Relaxed structures from a DFT study of CH3CH2CH2 adsorbed on Mo(111)

They can include metastable forms and reference structures, such as a clean host or a free molecule. Learned potentials proposed many of the starting structures, and made any amorphous part.

A slab (C3H7Mo84), relaxed in rev-vdW-DF2 with the first 42 atoms held:
94
Lattice="11.7814 0 0 -5.8907 10.203 0 0 0 27.5" pbc="T T F"
Mo 9.257 0.486 6
Mo 1.683 1.943 6
Mo 5.891 3.401 6
Mo -1.683 4.859 6
Mo 2.525 6.316 6
Mo 6.732 7.774 6
Mo -0.841 9.231 6
Mo 6.732 0.972 6.909
Mo -0.841 2.429 6.909
Mo 3.366 3.887 6.909
Mo 7.574 5.344 6.909
Mo 0 6.802 6.909
Mo 4.208 8.26 6.909
Mo -3.366 9.717 6.909
Mo 0 0 7.818
Mo 4.208 1.458 7.818
Mo 8.415 2.915 7.818
Mo 0.842 4.373 7.818
Mo 5.049 5.83 7.818
Mo -2.525 7.288 7.818
Mo 1.683 8.745 7.818
Mo 9.257 0.486 8.727
Mo 1.683 1.943 8.727
Mo 5.891 3.401 8.727
Mo -1.683 4.859 8.727
Mo 2.525 6.316 8.727
Mo 6.732 7.774 8.727
Mo -0.841 9.231 8.727
Mo 6.732 0.972 9.636
Mo -0.841 2.429 9.636
Mo 3.366 3.887 9.636
Mo 7.574 5.344 9.636
Mo 0 6.802 9.636
Mo 4.208 8.26 9.636
Mo -3.366 9.717 9.636
Mo 0 0 10.545
Mo 4.208 1.458 10.545
Mo 8.415 2.915 10.545
Mo 0.842 4.373 10.545
Mo 5.049 5.83 10.545
Mo -2.525 7.288 10.545
Mo 1.683 8.745 10.545
Mo 9.256 0.485 11.467
Mo 1.682 1.942 11.461
Mo 5.891 3.399 11.469
Mo -1.685 4.857 11.463
Mo 2.527 6.319 11.465
Mo 6.731 7.774 11.468
Mo -0.841 9.232 11.466
Mo -3.364 9.704 12.348
Mo 6.724 0.968 12.406
Mo -0.847 2.416 12.387
Mo 3.37 3.88 12.39
Mo 7.574 5.342 12.396
Mo -0.004 6.799 12.394
Mo 4.212 8.259 12.408
Mo 4.19 1.433 13.303
Mo 8.408 2.909 13.292
Mo 0.836 4.378 13.286
Mo 5.042 5.828 13.295
Mo -2.535 7.302 13.283
Mo 1.682 8.747 13.298
Mo -5.876 10.194 13.304
Mo 1.675 1.946 14.202
Mo 9.258 0.472 14.289
Mo 5.877 3.382 14.291
Mo -1.695 4.861 14.275
Mo 2.522 6.315 14.284
Mo 6.735 7.78 14.277
Mo -0.86 9.227 14.279
Mo 6.705 0.968 15.035
Mo -0.836 2.418 15.013
Mo 3.351 3.866 15.018
Mo 7.569 5.346 15.022
Mo -0.012 6.804 15.022
Mo 4.222 8.267 15.038
Mo -3.379 9.713 15.084
Mo 8.406 2.904 15.738
Mo 0.823 4.377 15.733
Mo 5.036 5.815 15.739
Mo 1.687 8.745 15.744
Mo 0.02 0.048 15.789
Mo 4.152 1.474 15.789
Mo -2.493 7.183 15.793
C 2.182 0.321 17.202
H 1.185 0.861 17.349
H 2.779 1.28 17.383
H -3.68 7.653 17.59
H -1.941 8.337 17.659
C -2.927 8.241 18.178
C -3.499 9.627 18.451
H -4.466 9.499 18.967
H -2.743 7.665 19.098
H -2.837 10.14 19.17

A slab (C3H7Mo84), relaxed in rev-vdW-DF2 with the first 42 atoms held:
94
Lattice="11.7814 0 0 -5.8907 10.203 0 0 0 27.5" pbc="T T F"
Mo 9.257 0.486 6
Mo 1.683 1.943 6
Mo 5.891 3.401 6
Mo -1.683 4.859 6
Mo 2.525 6.316 6
Mo 6.732 7.774 6
Mo -0.841 9.231 6
Mo 6.732 0.972 6.909
Mo -0.841 2.429 6.909
Mo 3.366 3.887 6.909
Mo 7.574 5.344 6.909
Mo 0 6.802 6.909
Mo 4.208 8.26 6.909
Mo -3.366 9.717 6.909
Mo 0 0 7.818
Mo 4.208 1.458 7.818
Mo 8.415 2.915 7.818
Mo 0.842 4.373 7.818
Mo 5.049 5.83 7.818
Mo -2.525 7.288 7.818
Mo 1.683 8.745 7.818
Mo 9.257 0.486 8.727
Mo 1.683 1.943 8.727
Mo 5.891 3.401 8.727
Mo -1.683 4.859 8.727
Mo 2.525 6.316 8.727
Mo 6.732 7.774 8.727
Mo -0.841 9.231 8.727
Mo 6.732 0.972 9.636
Mo -0.841 2.429 9.636
Mo 3.366 3.887 9.636
Mo 7.574 5.344 9.636
Mo 0 6.802 9.636
Mo 4.208 8.26 9.636
Mo -3.366 9.717 9.636
Mo 0 0 10.545
Mo 4.208 1.458 10.545
Mo 8.415 2.915 10.545
Mo 0.842 4.373 10.545
Mo 5.049 5.83 10.545
Mo -2.525 7.288 10.545
Mo 1.683 8.745 10.545
Mo 9.255 0.488 11.468
Mo 1.683 1.942 11.467
Mo 5.888 3.399 11.466
Mo -1.683 4.859 11.461
Mo 2.524 6.318 11.465
Mo 6.732 7.776 11.465
Mo -0.841 9.231 11.469
Mo 7.564 5.341 12.324
Mo 6.734 0.971 12.408
Mo -0.846 2.422 12.396
Mo 3.366 3.885 12.399
Mo -0.005 6.803 12.395
Mo 4.205 8.252 12.399
Mo -3.366 9.707 12.406
Mo 11.776 0.002 13.297
Mo 4.202 1.451 13.298
Mo 8.403 2.93 13.299
Mo 0.842 4.369 13.291
Mo 5.057 5.825 13.291
Mo -2.542 7.274 13.299
Mo 1.678 8.748 13.294
Mo -1.687 4.854 14.225
Mo 9.242 0.498 14.297
Mo 1.675 1.938 14.29
Mo 5.887 3.41 14.271
Mo 2.529 6.315 14.288
Mo 6.722 7.757 14.267
Mo -0.861 9.224 14.296
Mo 6.735 0.99 15.036
Mo -0.861 2.441 15.028
Mo 3.369 3.886 15.029
Mo 7.577 5.338 15.03
Mo -0.023 6.793 15.02
Mo 4.207 8.251 15.027
Mo -3.373 9.687 15.036
Mo 11.768 -0.001 15.741
Mo 4.198 1.444 15.743
Mo 0.837 4.374 15.739
Mo 1.671 8.743 15.739
Mo 8.43 2.938 15.786
Mo 4.964 5.84 15.791
Mo -2.523 7.255 15.784
C 7.997 5.26 17.227
H 8.454 4.301 17.622
H -3.01 5.988 17.621
H 5.943 4.723 17.657
H 6.282 6.51 17.657
C 6.677 5.509 17.969
C 6.757 5.495 19.497
H 7.122 4.52 19.854
H 7.451 6.271 19.854
H 5.772 5.679 19.953

A slab (C3H7Mo84), relaxed in rev-vdW-DF2 with the first 42 atoms held:
94
Lattice="11.7814 0 0 -5.8907 10.203 0 0 0 27.5" pbc="T T F"
Mo 9.257 0.486 6
Mo 1.683 1.943 6
Mo 5.891 3.401 6
Mo -1.683 4.859 6
Mo 2.525 6.316 6
Mo 6.732 7.774 6
Mo -0.841 9.231 6
Mo 6.732 0.972 6.909
Mo -0.841 2.429 6.909
Mo 3.366 3.887 6.909
Mo 7.574 5.344 6.909
Mo 0 6.802 6.909
Mo 4.208 8.26 6.909
Mo -3.366 9.717 6.909
Mo 0 0 7.818
Mo 4.208 1.458 7.818
Mo 8.415 2.915 7.818
Mo 0.842 4.373 7.818
Mo 5.049 5.83 7.818
Mo -2.525 7.288 7.818
Mo 1.683 8.745 7.818
Mo 9.257 0.486 8.727
Mo 1.683 1.943 8.727
Mo 5.891 3.401 8.727
Mo -1.683 4.859 8.727
Mo 2.525 6.316 8.727
Mo 6.732 7.774 8.727
Mo -0.841 9.231 8.727
Mo 6.732 0.972 9.636
Mo -0.841 2.429 9.636
Mo 3.366 3.887 9.636
Mo 7.574 5.344 9.636
Mo 0 6.802 9.636
Mo 4.208 8.26 9.636
Mo -3.366 9.717 9.636
Mo 0 0 10.545
Mo 4.208 1.458 10.545
Mo 8.415 2.915 10.545
Mo 0.842 4.373 10.545
Mo 5.049 5.83 10.545
Mo -2.525 7.288 10.545
Mo 1.683 8.745 10.545
Mo 9.255 0.489 11.462
Mo 1.683 1.944 11.468
Mo 5.89 3.401 11.468
Mo -1.685 4.861 11.468
Mo 2.525 6.313 11.466
Mo 6.732 7.773 11.469
Mo -0.844 9.232 11.461
Mo -3.379 9.714 12.346
Mo 6.725 0.974 12.388
Mo -0.842 2.423 12.395
Mo 3.364 3.875 12.407
Mo 7.574 5.346 12.408
Mo -0.005 6.793 12.39
Mo 4.209 8.258 12.395
Mo 4.185 1.441 13.303
Mo 8.408 2.918 13.291
Mo 0.836 4.374 13.296
Mo 5.044 5.824 13.298
Mo -2.541 7.306 13.302
Mo 1.684 8.741 13.285
Mo -5.881 10.199 13.284
Mo -0.843 9.226 14.2
Mo 9.257 0.489 14.274
Mo 1.675 1.928 14.276
Mo 5.867 3.396 14.29
Mo -1.704 4.869 14.291
Mo 2.515 6.311 14.285
Mo 6.729 7.783 14.282
Mo 6.712 0.959 15.011
Mo -0.846 2.424 15.022
Mo 3.357 3.861 15.036
Mo 7.574 5.359 15.037
Mo -0.016 6.814 15.02
Mo 4.207 8.261 15.023
Mo -3.369 9.711 15.083
Mo 8.398 2.912 15.738
Mo 0.825 4.375 15.74
Mo 5.036 5.814 15.743
Mo 1.686 8.746 15.735
Mo 11.665 0.017 15.794
Mo 4.224 1.413 15.787
Mo -2.489 7.318 15.789
C -2.52 9.53 17.202
H 4.267 0.017 17.372
H -1.882 8.594 17.355
H 0.926 0.754 17.635
H 6.435 9.126 17.604
C -4.893 9.978 18.174
C -3.429 9.661 18.453
H -3.387 8.722 19.031
H 2.863 0.241 19.119
H -5.49 10.085 19.093

A slab (C3H7Mo84), relaxed in rev-vdW-DF2 with the first 42 atoms held:
94
Lattice="11.7814 0 0 -5.8907 10.203 0 0 0 27.5" pbc="T T F"
Mo 9.257 0.486 6
Mo 1.683 1.943 6
Mo 5.891 3.401 6
Mo -1.683 4.859 6
Mo 2.525 6.316 6
Mo 6.732 7.774 6
Mo -0.841 9.231 6
Mo 6.732 0.972 6.909
Mo -0.841 2.429 6.909
Mo 3.366 3.887 6.909
Mo 7.574 5.344 6.909
Mo 0 6.802 6.909
Mo 4.208 8.26 6.909
Mo -3.366 9.717 6.909
Mo 0 0 7.818
Mo 4.208 1.458 7.818
Mo 8.415 2.915 7.818
Mo 0.842 4.373 7.818
Mo 5.049 5.83 7.818
Mo -2.525 7.288 7.818
Mo 1.683 8.745 7.818
Mo 9.257 0.486 8.727
Mo 1.683 1.943 8.727
Mo 5.891 3.401 8.727
Mo -1.683 4.859 8.727
Mo 2.525 6.316 8.727
Mo 6.732 7.774 8.727
Mo -0.841 9.231 8.727
Mo 6.732 0.972 9.636
Mo -0.841 2.429 9.636
Mo 3.366 3.887 9.636
Mo 7.574 5.344 9.636
Mo 0 6.802 9.636
Mo 4.208 8.26 9.636
Mo -3.366 9.717 9.636
Mo 0 0 10.545
Mo 4.208 1.458 10.545
Mo 8.415 2.915 10.545
Mo 0.842 4.373 10.545
Mo 5.049 5.83 10.545
Mo -2.525 7.288 10.545
Mo 1.683 8.745 10.545
Mo 9.257 0.489 11.465
Mo 1.683 1.944 11.467
Mo 5.891 3.4 11.468
Mo -1.685 4.862 11.468
Mo 2.524 6.313 11.466
Mo 6.731 7.774 11.468
Mo -0.843 9.232 11.461
Mo -3.379 9.713 12.34
Mo 6.727 0.973 12.391
Mo -0.842 2.423 12.4
Mo 3.365 3.873 12.406
Mo 7.576 5.345 12.407
Mo -0.005 6.794 12.392
Mo 4.207 8.256 12.398
Mo 4.187 1.44 13.301
Mo 8.41 2.919 13.292
Mo 0.838 4.374 13.296
Mo 5.045 5.822 13.295
Mo -2.54 7.306 13.302
Mo 1.683 8.742 13.287
Mo -5.882 10.198 13.296
Mo -0.845 9.225 14.211
Mo 9.259 0.489 14.285
Mo 1.678 1.928 14.284
Mo 5.872 3.395 14.291
Mo -1.7 4.872 14.294
Mo 2.515 6.311 14.286
Mo 6.729 7.777 14.276
Mo 6.714 0.961 15.014
Mo -0.842 2.428 15.025
Mo 3.362 3.86 15.036
Mo 7.578 5.361 15.036
Mo -0.019 6.815 15.023
Mo 4.204 8.251 15.021
Mo -3.366 9.712 15.07
Mo 8.401 2.916 15.739
Mo 0.828 4.372 15.741
Mo 5.036 5.812 15.742
Mo 1.681 8.744 15.736
Mo 11.694 0.006 15.773
Mo 4.23 1.417 15.785
Mo -2.5 7.311 15.793
C -2.642 9.641 17.218
H 4.192 0.053 17.415
H -2.171 8.647 17.519
H 6.427 8.825 17.534
H 1.82 0.809 18.1
C -3.656 10.011 18.32
C -4.789 9.004 18.48
H -4.402 8.004 18.74
H 6.274 9.311 19.253
H -3.137 10.105 19.293

A slab (C3H7Mo84), relaxed in rev-vdW-DF2 with the first 42 atoms held:
94
Lattice="11.7814 0 0 -5.8907 10.203 0 0 0 27.5" pbc="T T F"
Mo 9.257 0.486 6
Mo 1.683 1.943 6
Mo 5.891 3.401 6
Mo -1.683 4.859 6
Mo 2.525 6.316 6
Mo 6.732 7.774 6
Mo -0.841 9.231 6
Mo 6.732 0.972 6.909
Mo -0.841 2.429 6.909
Mo 3.366 3.887 6.909
Mo 7.574 5.344 6.909
Mo 0 6.802 6.909
Mo 4.208 8.26 6.909
Mo -3.366 9.717 6.909
Mo 0 0 7.818
Mo 4.208 1.458 7.818
Mo 8.415 2.915 7.818
Mo 0.842 4.373 7.818
Mo 5.049 5.83 7.818
Mo -2.525 7.288 7.818
Mo 1.683 8.745 7.818
Mo 9.257 0.486 8.727
Mo 1.683 1.943 8.727
Mo 5.891 3.401 8.727
Mo -1.683 4.859 8.727
Mo 2.525 6.316 8.727
Mo 6.732 7.774 8.727
Mo -0.841 9.231 8.727
Mo 6.732 0.972 9.636
Mo -0.841 2.429 9.636
Mo 3.366 3.887 9.636
Mo 7.574 5.344 9.636
Mo 0 6.802 9.636
Mo 4.208 8.26 9.636
Mo -3.366 9.717 9.636
Mo 0 0 10.545
Mo 4.208 1.458 10.545
Mo 8.415 2.915 10.545
Mo 0.842 4.373 10.545
Mo 5.049 5.83 10.545
Mo -2.525 7.288 10.545
Mo 1.683 8.745 10.545
Mo 9.256 0.485 11.467
Mo 1.682 1.942 11.461
Mo 5.891 3.399 11.47
Mo -1.685 4.857 11.463
Mo 2.527 6.319 11.465
Mo 6.731 7.774 11.468
Mo -0.841 9.232 11.466
Mo -3.364 9.704 12.348
Mo 6.724 0.968 12.406
Mo -0.847 2.417 12.387
Mo 3.37 3.88 12.39
Mo 7.574 5.342 12.397
Mo -0.004 6.799 12.393
Mo 4.212 8.259 12.408
Mo 4.19 1.433 13.303
Mo 8.408 2.909 13.291
Mo 0.836 4.377 13.286
Mo 5.043 5.828 13.295
Mo -2.535 7.301 13.283
Mo 1.682 8.747 13.297
Mo -5.877 10.195 13.303
Mo 1.675 1.946 14.202
Mo 9.257 0.472 14.289
Mo 5.876 3.382 14.292
Mo -1.695 4.861 14.275
Mo 2.522 6.315 14.283
Mo 6.735 7.78 14.278
Mo -0.86 9.226 14.279
Mo 6.704 0.967 15.035
Mo -0.837 2.418 15.013
Mo 3.35 3.866 15.018
Mo 7.569 5.346 15.022
Mo -0.011 6.803 15.022
Mo 4.221 8.267 15.037
Mo -3.381 9.711 15.083
Mo 8.406 2.903 15.738
Mo 0.823 4.376 15.733
Mo 5.036 5.815 15.738
Mo 1.687 8.745 15.744
Mo 0.02 0.049 15.789
Mo 4.155 1.472 15.789
Mo -2.49 7.184 15.792
C 2.162 0.308 17.204
H 1.184 0.881 17.345
H 2.795 1.24 17.397
H -3.673 7.62 17.584
H -1.954 8.351 17.678
C -2.944 8.23 18.183
C -3.566 9.596 18.447
H -4.558 9.434 18.901
H -2.761 7.657 19.105
H -2.963 10.112 19.214
